Relaxed point defects in ZrSn2O4 (P21/c)

Each is one defect in a periodic cell, named by the atoms that it adds and removes. Nearby atoms may have rearranged, and its site needn't be the most stable one. Unless it was free, the lattice is the bulk crystal's, which may come from another functional.

One O vacancy (O31Sn16Zr8, charge +2), loosely relaxed in r2SCAN+rVV10:
55
Lattice="0 -9.7785 0 7.7248 -4.8892 5.8797 -8.6361 -4.8892 5.7615" pbc="T T T"
O 0.677 -3.35 1.237
O -0.86 -5.905 1.613
O -0.781 -10.601 1.671
O 1.698 -6.491 2.833
O -2.119 -3.339 2.835
O -2.103 -8.188 2.935
Zr -0.2 -2.449 2.91
O 1.739 -11.392 2.998
Zr -0.291 -7.166 3.157
Sn -5.821 -9.748 4
O 0.462 -8.844 4.125
O 0.443 -4.041 4.134
Sn 2.373 -9.812 4.157
Sn -5.846 -4.858 4.155
Sn 2.363 -4.939 4.152
Sn -3.041 -12.233 4.53
O -1.153 -11.283 4.518
Sn 4.987 -7.517 4.574
Sn -3.191 -7.386 4.582
O -1.272 -6.353 4.627
Sn 5.154 -12.226 4.667
O -2.336 -13.716 5.79
O -6.647 -10.62 5.77
Zr -0.47 -9.79 5.802
O -2.431 -8.878 5.794
O 5.804 -8.919 5.843
O 1.403 -5.91 5.766
Zr -0.436 -14.614 5.869
O 5.947 -13.674 5.929
O 1.449 -10.663 5.867
O -6.761 -5.737 5.883
Sn -5.68 -11.913 7.012
Sn -6.039 -7.331 7.01
O 0.324 -13.157 7.094
O 0.213 -8.313 7.114
Sn 2.121 -7.38 7.052
Sn 2.19 -12.099 7.172
Sn -3.301 -14.714 7.402
O -1.449 -10.758 7.402
O -1.377 -15.595 7.456
Sn -3.287 -9.761 7.482
Sn 4.996 -14.616 7.592
Sn 4.927 -9.797 7.553
Zr -0.734 -12.299 8.641
Zr -0.687 -17.102 8.73
O 1.22 -16.207 8.728
O -2.652 -13.211 8.662
O -2.594 -8.306 8.733
O 1.113 -11.252 8.811
O -0.016 -13.741 9.966
O -0.015 -8.779 10.128
O -1.614 -16.155 10.342
O -1.743 -11.367 10.28
Zr -1.011 -10.003 11.456
Zr -0.896 -14.668 11.624

One Zr vacancy (O32Sn16Zr7, charge -4), loosely relaxed in r2SCAN+rVV10:
55
Lattice="0 -9.7785 0 7.7248 -4.8892 5.8797 -8.6361 -4.8892 5.7615" pbc="T T T"
O 0.715 -8.253 1.302
O 0.696 -3.407 1.284
O -0.948 -5.828 1.604
O -1.198 -10.785 1.786
Zr -0.29 -12.13 2.816
Zr -0.252 -7.447 2.769
O 1.652 -11.301 2.945
O -2.205 -8.227 2.864
O 1.665 -6.425 2.936
O -2.15 -3.46 2.932
Sn -5.796 -9.768 4.111
Sn 2.347 -9.774 4.121
Sn 2.304 -4.856 4.081
O 0.428 -8.878 4.164
Sn -5.731 -4.919 4.169
O 0.426 -3.93 4.188
O -1.118 -6.405 4.528
Sn -3.06 -12.276 4.569
Sn 5.09 -12.18 4.569
O -1.149 -11.346 4.615
Sn -2.996 -7.305 4.585
Sn 5.181 -7.252 4.653
O -2.402 -13.797 5.8
O 5.401 -13.667 5.818
O -6.722 -10.704 5.779
Zr -0.456 -9.778 5.817
O -2.381 -8.898 5.775
O -6.313 -5.892 5.814
O 1.49 -5.759 5.835
Zr -0.456 -4.888 5.817
O 1.469 -10.657 5.857
O 5.81 -8.851 5.854
Sn -6.097 -12.301 6.983
Sn 2.085 -12.251 7.045
O 0.237 -8.211 7.019
O 0.206 -13.15 7.104
Sn -6.004 -7.375 7.066
Sn 2.148 -7.28 7.065
O -1.336 -15.626 7.446
Sn 4.815 -14.639 7.464
O -1.342 -10.677 7.469
Sn -3.261 -9.78 7.51
Sn 4.884 -9.787 7.522
Sn -3.214 -14.699 7.556
O 1.238 -16.098 8.702
O -2.576 -13.128 8.699
O -2.565 -8.253 8.689
O 1.293 -11.328 8.765
Zr -0.622 -7.426 8.818
Zr -0.658 -12.107 8.863
O 0.282 -8.772 9.849
O 0.036 -13.727 10.028
O -1.609 -16.149 10.348
O -1.627 -11.305 10.333
Zr -0.911 -14.667 11.636

One Zr vacancy (O32Sn16Zr7, charge -3, atomic moments summing to 0.8 μB), loosely relaxed in r2SCAN+rVV10:
55
Lattice="0 -9.7785 0 7.7248 -4.8892 5.8797 -8.6361 -4.8892 5.7615" pbc="T T T"
O 0.674 -8.257 1.296
O 0.69 -3.388 1.276
O -0.955 -5.827 1.605
O -1.271 -10.837 1.763
Zr -0.304 -12.149 2.825
O -2.201 -8.216 2.846
Zr -0.229 -7.423 2.786
O 1.625 -11.288 2.946
O 1.671 -6.433 2.928
O -2.15 -3.495 2.934
Sn -5.793 -9.76 4.138
Sn 2.343 -9.775 4.134
Sn 2.303 -4.849 4.057
O 0.424 -8.883 4.165
Sn -5.734 -4.954 4.162
O 0.411 -3.937 4.172
Sn 5.094 -12.179 4.532
O -1.135 -6.41 4.541
Sn -3.064 -12.312 4.554
O -1.177 -11.345 4.609
Sn -3.01 -7.305 4.572
Sn 5.21 -7.215 4.681
O 5.278 -13.739 5.746
O -2.411 -13.806 5.815
O -6.723 -10.703 5.786
Zr -0.457 -9.778 5.816
O -2.379 -8.883 5.768
O 5.81 -8.852 5.847
O 1.499 -5.75 5.818
Zr -0.456 -4.888 5.816
O 1.466 -10.673 5.865
O -6.188 -5.816 5.888
Sn -6.12 -12.34 6.953
O 0.264 -8.211 7.024
O 0.223 -13.145 7.092
Sn 2.097 -12.251 7.061
Sn -6.006 -7.377 7.101
Sn 2.15 -7.243 7.08
O -1.323 -15.618 7.461
Sn 4.821 -14.601 7.472
O -1.337 -10.673 7.468
Sn -3.256 -9.781 7.499
Sn 4.881 -9.795 7.495
Sn -3.216 -14.707 7.577
O 1.236 -16.062 8.701
O -2.583 -13.122 8.704
O -2.539 -8.268 8.687
Zr -0.683 -12.132 8.847
O 1.29 -11.34 8.787
Zr -0.609 -7.407 8.808
O 0.356 -8.72 9.87
O 0.043 -13.728 10.028
O -1.585 -11.298 10.338
O -1.603 -16.168 10.357
Zr -0.912 -14.667 11.637

One Sn vacancy (O32Sn15Zr8, charge -2), loosely relaxed in r2SCAN+rVV10:
55
Lattice="0 -9.7785 0 7.7248 -4.8892 5.8797 -8.6361 -4.8892 5.7615" pbc="T T T"
Zr 0.018 -9.751 0.034
O 0.586 -8.391 1.311
O 0.729 -3.386 1.308
O -0.992 -10.798 1.574
O -0.871 -5.822 1.64
Zr -0.024 -7.328 2.849
O 1.655 -11.272 2.928
O -2.093 -8.246 2.865
O -2.136 -3.4 2.892
Zr -0.243 -2.446 2.894
O 1.668 -6.397 3.17
Sn -5.817 -9.753 4.066
Sn -5.831 -4.904 4.098
Sn 2.358 -9.773 4.172
O 0.472 -8.866 4.219
Sn 2.391 -4.876 4.206
O 0.471 -3.894 4.234
Sn -3.085 -12.241 4.545
O -1.199 -11.27 4.51
Sn -2.999 -7.326 4.494
O -1.131 -6.397 4.547
Sn 5.149 -12.216 4.628
Sn 5.138 -7.362 4.685
O 5.776 -13.775 5.806
O -2.388 -13.748 5.783
O 1.429 -10.712 5.848
O -6.601 -10.566 5.751
Zr -8.44 -9.886 5.805
Zr -0.489 -9.776 5.809
O -2.394 -8.855 5.77
O 5.879 -8.892 5.831
O -6.724 -5.855 5.759
Zr -0.463 -4.9 5.794
O 1.475 -5.715 5.967
Sn -6.031 -7.324 7.034
O 0.193 -13.142 7.094
Sn 2.093 -12.243 7.065
O 0.234 -8.27 7.084
Sn 2.135 -7.316 7.08
O -1.412 -10.702 7.432
O -1.402 -15.591 7.463
Sn -3.282 -14.65 7.475
Sn 4.898 -14.622 7.541
Sn -3.332 -9.771 7.463
Sn 4.974 -9.8 7.48
O -2.646 -13.113 8.678
Zr -0.724 -12.209 8.746
O 1.205 -11.298 8.741
O -2.617 -8.221 8.671
Zr -0.684 -7.349 8.733
O 1.219 -16.227 8.774
O -0.027 -13.711 9.972
O -0.017 -8.891 9.965
O -1.645 -11.273 10.338
O -1.566 -16.213 10.38

One interstitial O atom (O33Sn16Zr8, charge -2), relaxed in r2SCAN+rVV10:
57
Lattice="0 -9.7785 0 7.7248 -4.8892 5.8797 -8.6361 -4.8892 5.7615" pbc="T T T"
Zr -0.023 -9.786 0.019
Zr 0.029 -4.882 0.025
O 0.623 -8.348 1.318
O 0.748 -3.402 1.319
O -0.963 -10.761 1.623
O -0.921 -5.916 1.578
O -1.883 -3.534 2.811
O 1.727 -11.277 2.929
O -2.111 -8.299 2.918
Zr -0.173 -7.358 2.896
O 1.724 -6.424 2.938
Zr -0.21 -12.213 2.952
Sn -5.845 -4.895 4.139
Sn -5.725 -9.877 4.229
Sn 2.368 -9.783 4.205
O 0.47 -8.852 4.232
Sn 2.424 -4.946 4.226
O 0.569 -3.903 4.244
Sn -3.174 -12.197 4.45
O -1.219 -11.279 4.54
O -1.157 -6.389 4.521
Sn 5.161 -12.19 4.63
Sn -3.035 -7.378 4.593
Sn 5.124 -7.356 4.592
O -2.413 -13.737 5.719
O 5.793 -13.772 5.822
O -6.782 -10.795 5.818
O 5.812 -8.893 5.809
O -6.756 -5.849 5.788
Zr -0.492 -4.851 5.763
O 1.42 -10.73 5.855
Zr -0.515 -9.792 5.855
O -2.39 -8.862 5.88
O 1.41 -5.835 5.878
O -4.108 -11.25 6.107
Sn -5.893 -12.269 6.99
Sn -6.014 -7.337 7.022
O 0.233 -13.17 7.11
Sn 2.129 -12.237 7.071
O 0.256 -8.294 7.127
Sn 2.137 -7.321 7.121
O -1.358 -15.571 7.414
Sn -3.284 -14.647 7.424
Sn 4.883 -14.668 7.547
O -1.349 -10.734 7.5
Sn 4.945 -9.803 7.521
Sn -3.327 -9.902 7.595
Zr -0.705 -17.087 8.722
O -2.567 -13.169 8.684
O -2.586 -8.096 8.688
O 1.239 -16.194 8.8
Zr -0.654 -12.262 8.769
O 1.243 -11.316 8.773
O -0.022 -8.851 10.017
O 0.074 -13.731 10.06
O -1.585 -16.128 10.363
O -1.619 -11.325 10.375

One interstitial Zr atom (O32Sn16Zr9, charge +4), loosely relaxed in r2SCAN+rVV10:
57
Lattice="0 -9.7785 0 7.7248 -4.8892 5.8797 -8.6361 -4.8892 5.7615" pbc="T T T"
Zr -0.001 -4.985 0.075
O 0.711 -8.245 1.274
O 0.756 -3.563 1.408
O -0.973 -10.737 1.527
O -1.029 -5.848 1.671
Zr -0.367 -2.457 2.664
Zr -0.251 -7.339 2.85
O -2.218 -3.446 2.841
O 1.583 -6.311 2.918
O 1.553 -11.422 2.97
O -2.159 -8.26 2.961
Sn -5.811 -9.737 4.137
O 0.532 -8.871 4.113
Sn 2.307 -4.774 4.079
Sn 2.317 -9.995 4.224
Sn -3.394 -12.279 4.273
O -1.32 -11.172 4.349
Sn -5.738 -4.937 4.278
Sn 5.048 -12.299 4.568
Sn 5.08 -7.364 4.615
Sn -3.104 -7.31 4.603
O 0.262 -3.985 4.614
O -1.04 -6.625 4.723
O -6.739 -10.793 5.707
Zr -0.507 -9.316 5.745
O -2.435 -13.405 5.842
O -6.839 -5.873 5.809
O 1.88 -5.9 5.847
Zr 7.687 -14.548 5.852
O 5.764 -13.676 5.927
Zr -0.689 -12.368 5.851
O 1.082 -10.907 5.85
O -2.477 -8.858 5.852
O 5.875 -8.817 5.869
Zr -0.086 -5.592 6.163
O 0.244 -7.88 6.946
Sn -6.019 -12.172 7.075
Sn -6.043 -7.347 7.054
Sn 2.255 -12.137 7.214
O -1.216 -10.831 7.245
O 0.301 -13.35 7.338
Sn 2.371 -7.304 7.294
Sn 4.823 -9.802 7.411
O -1.521 -15.626 7.538
Sn -3.316 -14.519 7.496
Sn 4.853 -14.611 7.567
Sn -3.227 -9.887 7.554
O 1.119 -15.955 8.59
O -2.489 -13.078 8.726
O 1.293 -11.276 8.838
O -2.477 -8.384 8.759
Zr -0.706 -17.071 8.891
Zr -0.61 -12.165 9.04
O 0.127 -8.812 9.998
O 0.032 -13.656 10.199
O -1.73 -11.118 10.322
O -1.683 -16.196 10.414

One interstitial Sn atom (O32Sn17Zr8, charge +4), loosely relaxed in r2SCAN+rVV10:
57
Lattice="0 -9.7785 0 7.7248 -4.8892 5.8797 -8.6361 -4.8892 5.7615" pbc="T T T"
Zr 0.115 -0.516 0.134
O 0.675 -3.076 1.164
O -0.737 -5.882 1.354
O 0.838 -8.371 1.458
O -0.983 -10.684 1.739
O 1.702 -11.205 2.907
O -2.028 -8.13 2.877
O -1.993 -3.466 2.898
Zr -0.182 -12.185 3.041
O 1.761 -6.336 3.015
Zr -0.121 -7.27 3.17
Sn -5.87 -4.768 4.04
Sn -5.849 -9.939 4.128
Sn 2.412 -9.77 4.211
O 0.587 -3.919 4.198
O 0.508 -8.795 4.295
Sn 2.455 -4.89 4.336
Sn 4.922 -12.316 4.448
Sn -3.086 -12.284 4.474
Sn 4.953 -7.385 4.527
Sn -3.075 -7.305 4.54
O -1.222 -6.225 4.477
O -1.193 -11.291 4.569
Zr -0.461 -14.564 5.795
O -2.376 -13.669 5.832
Sn -8.617 -12.194 5.757
O -6.982 -10.876 5.778
O 1.47 -10.74 5.814
O -2.291 -8.777 5.781
O -6.55 -5.808 5.77
O 6.109 -13.547 5.867
Zr -0.448 -9.855 5.852
O 5.586 -8.837 5.873
O 1.39 -5.849 5.877
O 0.28 -13.121 7.08
Sn -5.891 -7.268 7.1
Sn 2.175 -7.321 7.115
Sn -5.82 -12.083 7.209
Sn 2.176 -12.127 7.171
O 0.321 -8.403 7.156
O -1.425 -15.629 7.341
Sn -3.367 -9.736 7.315
Sn -3.326 -14.645 7.425
Sn 4.944 -14.474 7.524
O -1.495 -10.705 7.469
Sn 4.963 -9.88 7.62
Zr -0.783 -7.37 8.467
Zr -0.723 -12.236 8.604
O -2.675 -8.289 8.638
O -2.602 -13.23 8.748
O 1.083 -11.169 8.749
O 1.114 -16.277 8.768
O 0.087 -13.729 9.906
O -1.74 -16.027 10.185
O -0.173 -8.743 10.271
O -1.58 -11.64 10.529
Zr -1.069 -14.083 11.484

One interstitial Sn atom (O32Sn17Zr8, charge +2), loosely relaxed in r2SCAN+rVV10:
57
Lattice="0 -9.7785 0 7.7248 -4.8892 5.8797 -8.6361 -4.8892 5.7615" pbc="T T T"
Zr -0.007 -9.786 0.027
Zr 0.074 -4.922 0.08
O 0.669 -8.283 1.294
O 0.754 -3.391 1.349
O -0.922 -10.736 1.633
O -0.977 -5.903 1.568
O -2.012 -3.461 2.723
O 1.729 -11.281 2.944
O -2.192 -8.252 2.906
Zr -0.28 -7.327 2.935
Zr -0.193 -12.188 2.989
O 1.593 -6.371 2.977
Sn -3.302 -12.049 3.791
Sn -5.79 -9.853 4.116
Sn -5.754 -4.879 4.116
Sn 2.333 -9.763 4.229
O 0.409 -8.869 4.167
Sn 2.361 -4.898 4.223
O 0.486 -3.881 4.292
O -1.383 -11.235 4.45
Sn -3.114 -7.281 4.538
O -1.21 -6.367 4.534
Sn 5.162 -7.329 4.612
Sn 5.183 -12.108 4.784
O 5.874 -8.916 5.714
O 1.308 -10.748 5.795
Zr -0.566 -9.717 5.794
O -6.69 -5.801 5.79
Zr -0.463 -14.685 5.854
O -2.437 -13.841 5.904
O 5.82 -13.757 5.854
O -6.644 -10.735 5.85
O -2.492 -8.767 5.896
O 1.424 -5.852 5.858
Sn -2.946 -11.955 6.667
Sn 2.115 -12.248 6.963
Sn -6.068 -7.272 7.026
Sn -6.101 -12.265 7.142
O 0.221 -8.334 7.1
Sn 2.101 -7.367 7.065
O 0.264 -13.254 7.196
O -1.256 -10.935 7.342
Sn 4.893 -9.81 7.376
O -1.323 -15.693 7.472
Sn 4.901 -14.639 7.522
Sn -3.784 -9.235 7.514
Sn -3.219 -14.941 7.625
O -2.603 -13.052 8.52
O 1.206 -16.243 8.78
O 1.357 -11.333 8.772
O -2.682 -8.093 8.763
Zr -0.661 -7.402 8.787
Zr -0.481 -12.202 8.863
O 0.017 -8.948 9.984
O 0.074 -13.756 10.076
O -1.509 -16.191 10.407
O -1.583 -11.319 10.371

One interstitial Sn atom (O32Sn17Zr8, charge +3, atomic moments summing to 0.8 μB), loosely relaxed in r2SCAN+rVV10:
57
Lattice="0 -9.7785 0 7.7248 -4.8892 5.8797 -8.6361 -4.8892 5.7615" pbc="T T T"
Zr -0.001 -9.795 0.028
Zr 0.059 -4.923 0.058
O 0.682 -8.287 1.293
O 0.763 -3.398 1.335
O -0.898 -10.733 1.648
O -0.951 -5.888 1.582
O -2.032 -3.447 2.731
O 1.747 -11.303 2.94
O -2.18 -8.225 2.895
Zr -0.266 -7.314 2.949
Zr -0.178 -12.197 2.982
O 1.654 -6.413 2.954
Sn -3.257 -12.065 3.869
Sn -5.796 -9.845 4.081
Sn -5.744 -4.868 4.109
Sn 2.334 -9.762 4.213
O 0.403 -8.869 4.171
Sn 2.369 -4.912 4.195
O 0.496 -3.897 4.272
O -1.371 -11.25 4.457
Sn -3.108 -7.256 4.515
O -1.212 -6.329 4.525
Sn 5.153 -7.315 4.681
Sn 5.168 -12.146 4.783
O 5.861 -8.927 5.735
O 1.319 -10.756 5.782
O -6.643 -10.727 5.824
Zr -0.556 -9.741 5.792
O -6.673 -5.819 5.779
O 1.419 -5.836 5.845
Zr -0.465 -14.654 5.856
O 5.812 -13.788 5.861
O -2.482 -8.762 5.85
O -2.474 -13.764 5.952
Sn -3.026 -11.956 6.799
Sn 2.122 -12.249 6.964
Sn 2.089 -7.379 7.033
Sn -6.067 -7.286 7.021
Sn -6.114 -12.268 7.075
O 0.209 -8.351 7.1
O 0.251 -13.223 7.188
O -1.334 -10.928 7.354
Sn 4.896 -9.831 7.399
Sn -3.771 -9.18 7.437
O -1.319 -15.68 7.468
Sn 4.93 -14.65 7.559
Sn -3.221 -14.96 7.661
O -2.65 -13.048 8.566
O -2.682 -8.118 8.744
O 1.222 -16.262 8.767
O 1.347 -11.305 8.753
Zr -0.651 -7.404 8.786
Zr -0.475 -12.183 8.872
O 0.057 -13.763 10.047
O 0.023 -8.948 9.991
O -1.528 -16.208 10.401
O -1.579 -11.332 10.391

One interstitial Sn atom (O32Sn17Zr8, charge +1, atomic moments summing to 0.6 μB), loosely relaxed in r2SCAN+rVV10:
57
Lattice="0 -9.7785 0 7.7248 -4.8892 5.8797 -8.6361 -4.8892 5.7615" pbc="T T T"
Zr -0.007 -0.045 0.032
Zr 0.06 -4.893 0.082
O 0.654 -8.324 1.318
O 0.769 -3.369 1.337
O -0.988 -10.776 1.584
O -0.968 -5.883 1.579
O -2.053 -3.453 2.812
O 1.667 -11.216 2.94
O -2.197 -8.28 2.87
Zr -0.292 -7.346 2.928
Zr -0.214 -12.197 2.973
O 1.604 -6.402 2.956
Sn -3.292 -11.871 3.811
Sn -5.793 -9.84 4.145
Sn -5.749 -4.86 4.103
Sn 2.333 -9.744 4.243
O 0.43 -8.818 4.216
Sn 2.356 -4.932 4.218
O 0.486 -3.896 4.263
O -1.316 -11.175 4.418
Sn -3.113 -7.308 4.517
O -1.229 -6.36 4.507
Sn 5.149 -7.336 4.593
Sn 5.188 -12.107 4.748
Zr -0.493 -14.675 5.831
O 5.874 -13.719 5.814
O 1.329 -10.754 5.799
Zr -0.547 -9.732 5.819
O 5.87 -8.873 5.773
O 1.395 -5.867 5.847
O -6.697 -5.804 5.756
O -6.672 -10.744 5.856
O -2.457 -8.776 5.876
O -2.453 -13.896 5.992
Sn -3.034 -12.003 6.7
Sn 2.126 -12.248 6.979
Sn -6.112 -12.298 7.103
O 0.271 -8.369 7.146
Sn 2.13 -7.342 7.075
Sn -6.047 -7.217 7.056
O 0.274 -13.262 7.178
O -1.279 -10.97 7.319
O -1.276 -15.746 7.444
Sn 4.842 -14.634 7.429
Sn 4.89 -9.782 7.431
Sn -3.775 -9.255 7.485
Sn -3.173 -15.005 7.698
O -2.554 -13.132 8.572
O -2.653 -8.114 8.745
O 1.221 -16.228 8.795
Zr -0.492 -12.208 8.842
O 1.347 -11.331 8.768
Zr -0.635 -7.409 8.797
O 0.023 -8.932 10.008
O 0.078 -13.743 10.081
O -1.596 -11.31 10.338
O -1.527 -16.135 10.371

O in place of one Zr atom (O33Sn16Zr7, charge -2), loosely relaxed in r2SCAN+rVV10:
56
Lattice="0 -9.7785 0 7.7248 -4.8892 5.8797 -8.6361 -4.8892 5.7615" pbc="T T T"
Zr 0.019 -4.873 0.086
O 0.417 -8.244 1.234
O 0.743 -3.373 1.319
O -0.947 -5.753 1.676
O -1.241 -10.895 1.867
O -2.18 -8.217 2.844
Zr -0.155 -7.336 2.846
Zr -0.246 -12.187 2.91
O 1.666 -11.248 2.949
O 1.619 -6.432 3.016
O -2.107 -3.516 3.037
Sn -5.563 -4.99 4.056
Sn 2.338 -4.928 4.116
Sn -5.828 -9.687 4.158
Sn 2.339 -9.739 4.156
O 0.45 -8.844 4.221
O 0.471 -3.924 4.273
Sn 5.187 -12.265 4.539
Sn -3.034 -12.275 4.622
Sn -3.046 -7.355 4.554
O -1.197 -6.397 4.591
O -1.118 -11.354 4.678
Sn 4.929 -7.381 4.689
O 5.681 -14.121 5.578
O -6.787 -10.737 5.696
Zr -0.456 -9.764 5.839
O -2.363 -8.884 5.781
O -6.307 -5.707 5.811
Zr -0.461 -4.938 5.812
O -2.39 -13.769 5.912
O 1.483 -10.656 5.872
O 5.819 -8.807 5.876
O 1.456 -5.808 5.871
Sn -6.386 -12.797 6.3
Sn -5.991 -7.259 7.043
O 0.198 -13.133 7.144
Sn 2.12 -12.208 7.063
Sn 2.168 -7.26 7.131
O 0.277 -8.275 7.185
O -1.367 -10.688 7.47
Sn -3.273 -9.767 7.508
O -1.302 -15.567 7.559
Sn -3.212 -14.677 7.619
Sn 4.854 -14.688 7.586
Sn 4.883 -9.761 7.559
O 1.234 -15.942 8.657
Zr -0.68 -12.207 8.705
O -2.461 -8.244 8.683
O -2.619 -13.044 8.804
O 1.189 -11.273 8.76
Zr -0.539 -17.108 8.854
O 0.639 -18.202 10.134
O -0.025 -13.6 10.097
O -1.931 -11.029 10.196
O -1.62 -16.166 10.408
O -1.654 -9.847 11.01

O in place of one Zr atom (O33Sn16Zr7, charge -4), loosely relaxed in r2SCAN+rVV10:
56
Lattice="0 -9.7785 0 7.7248 -4.8892 5.8797 -8.6361 -4.8892 5.7615" pbc="T T T"
Zr -0.032 -4.887 0.05
O 0.533 -8.29 1.292
O 0.706 -3.368 1.302
O -1.419 -1.302 1.457
O -1.038 -5.803 1.646
Zr -0.194 -7.346 2.806
O -2.161 -8.272 2.935
O 1.597 -6.406 2.932
Zr -0.351 -2.457 2.854
O 1.523 -11.258 2.976
O -2.221 -3.504 3.016
Sn 2.325 -9.75 4.147
Sn -5.881 -9.734 4.143
Sn -5.837 -5.062 4.09
Sn 2.233 -4.875 4.053
O 0.452 -8.791 4.239
O 0.308 -3.982 4.171
O -1.211 -11.215 4.464
Sn 5.097 -12.323 4.644
Sn -3.078 -7.355 4.604
O -1.211 -6.451 4.584
Sn -3.073 -12.316 4.67
Sn 5.554 -6.591 5.328
Zr -0.473 -9.736 5.817
O 1.441 -5.861 5.786
O 5.331 -13.926 5.851
O -2.38 -13.825 5.902
O 1.426 -10.681 5.86
O -6.743 -10.593 5.868
O -2.377 -8.855 5.86
O 5.916 -8.684 5.948
O -6.17 -5.805 5.938
Zr -0.504 -5.065 5.889
Sn -6.246 -12.554 6.543
O 0.26 -13.212 6.979
Sn 2.14 -12.258 6.993
Sn -6 -7.345 7.171
Sn 2.141 -7.242 7.156
O -1.389 -10.831 7.295
O 0.291 -8.353 7.252
Sn 4.814 -9.699 7.457
O -1.347 -15.718 7.56
Sn -3.261 -9.843 7.551
Sn -3.235 -14.716 7.695
Sn 4.704 -14.61 7.681
O 1.122 -15.905 8.577
Zr -0.729 -12.375 8.576
O -2.559 -13.112 8.742
O 1.264 -11.562 8.736
O -2.517 -8.35 8.784
Zr -0.544 -17.336 9.037
O -0.078 -13.728 10.038
O -1.298 -10.908 9.99
O -0.401 -9.676 10.041
O 0.983 -17.758 10.329
O -1.615 -16.247 10.47

O in place of one Zr atom (O33Sn16Zr7, charge -6), loosely relaxed in r2SCAN+rVV10:
56
Lattice="0 -9.7785 0 7.7248 -4.8892 5.8797 -8.6361 -4.8892 5.7615" pbc="T T T"
O 0.898 -8.131 1.335
O -1.007 -5.837 1.526
O 0.627 -3.527 1.451
O -1.265 -10.814 1.749
O 1.573 -11.185 2.732
Zr -0.319 -12.065 2.842
Zr -0.215 -7.335 2.761
O -2.109 -8.206 2.869
O 1.671 -6.232 2.983
O -2.097 -3.504 3.024
Sn 2.307 -9.8 4.039
O 0.464 -8.802 4.118
Sn -5.764 -9.396 4.189
Sn 2.406 -4.851 4.33
O 0.597 -3.746 4.339
O -1.006 -6.247 4.448
Sn 4.797 -7.487 4.504
Sn -2.953 -7.168 4.544
Sn -3.066 -12.212 4.579
Sn 5.124 -12.148 4.558
O -1.202 -11.26 4.593
Sn -6.296 -5.323 4.747
O -5.59 -7.658 5.584
O -2.32 -8.728 5.724
O 1.427 -10.628 5.767
Zr -0.495 -9.614 5.805
Zr -0.447 -14.528 5.854
O -2.41 -13.691 5.853
O 5.636 -13.448 5.93
O -6.652 -10.488 5.857
O 5.85 -8.69 5.904
O 1.417 -5.743 5.954
O 0.273 -8.153 7.024
Sn 2 -12.16 7.067
Sn -5.972 -12.05 7.073
O 0.129 -13.059 7.204
Sn 2.157 -7.185 7.233
O -1.361 -15.619 7.368
Sn 4.836 -14.521 7.405
O -1.262 -10.633 7.399
Sn -3.246 -14.758 7.503
Sn 4.892 -9.72 7.515
Sn -5.978 -7.924 7.501
Sn -3.184 -9.881 7.76
O 1.2 -15.956 8.746
O 1.283 -11.216 8.725
O -2.524 -8.177 8.694
Zr -0.558 -17.089 8.829
O -2.61 -13.34 8.837
Zr -0.779 -11.954 9.026
O -2.636 -10.908 9.554
O 0.375 -8.637 9.8
O -0.067 -13.744 9.957
O -1.619 -16.09 10.357
O -0.333 -11.18 10.755
Zr -0.915 -14.596 11.594

O in place of one Zr atom (O33Sn16Zr7, charge -1, atomic moments summing to 0.8 μB), loosely relaxed in r2SCAN+rVV10:
56
Lattice="0 -9.7785 0 7.7248 -4.8892 5.8797 -8.6361 -4.8892 5.7615" pbc="T T T"
Zr 0.018 -4.875 0.091
O 0.426 -8.225 1.199
O 0.734 -3.388 1.344
O -0.985 -5.762 1.661
O -1.245 -10.886 1.865
O -2.212 -8.205 2.826
Zr -0.161 -7.34 2.823
Zr -0.25 -12.165 2.922
O 1.671 -11.255 2.967
O 1.586 -6.408 3
O -2.104 -3.502 3.051
Sn -5.614 -5.146 4.132
Sn 2.321 -4.916 4.108
Sn -5.826 -9.675 4.17
Sn 2.334 -9.722 4.153
O 0.435 -8.838 4.201
O 0.454 -3.912 4.28
Sn 5.225 -12.264 4.549
Sn -3.055 -7.363 4.521
Sn -3.02 -12.26 4.634
O -1.241 -6.392 4.572
O -1.142 -11.326 4.683
Sn 4.938 -7.375 4.697
O 5.693 -14.13 5.568
O -6.774 -10.734 5.7
Zr -0.46 -9.735 5.84
O -2.387 -8.852 5.776
Zr -0.475 -4.938 5.801
O -2.401 -13.768 5.919
O 1.464 -10.645 5.86
O 5.797 -8.826 5.883
O -6.36 -5.751 5.87
O 1.439 -5.804 5.857
Sn -6.361 -12.767 6.312
Sn 2.104 -12.228 7
O 0.188 -13.134 7.136
Sn -6.001 -7.312 7.1
Sn 2.181 -7.23 7.121
O 0.287 -8.253 7.172
O -1.352 -10.673 7.471
Sn -3.26 -9.757 7.523
O -1.296 -15.58 7.563
Sn -3.208 -14.685 7.629
Sn 4.846 -14.693 7.562
Sn 4.878 -9.733 7.582
O 1.242 -15.917 8.658
Zr -0.698 -12.216 8.698
O 1.205 -11.296 8.737
O -2.429 -8.242 8.688
Zr -0.513 -17.093 8.841
O -2.612 -13.058 8.811
O 0.788 -18.235 10.088
O -0.012 -13.587 10.11
O -1.904 -11.037 10.206
O -1.57 -16.187 10.416
O -1.633 -9.851 11.014
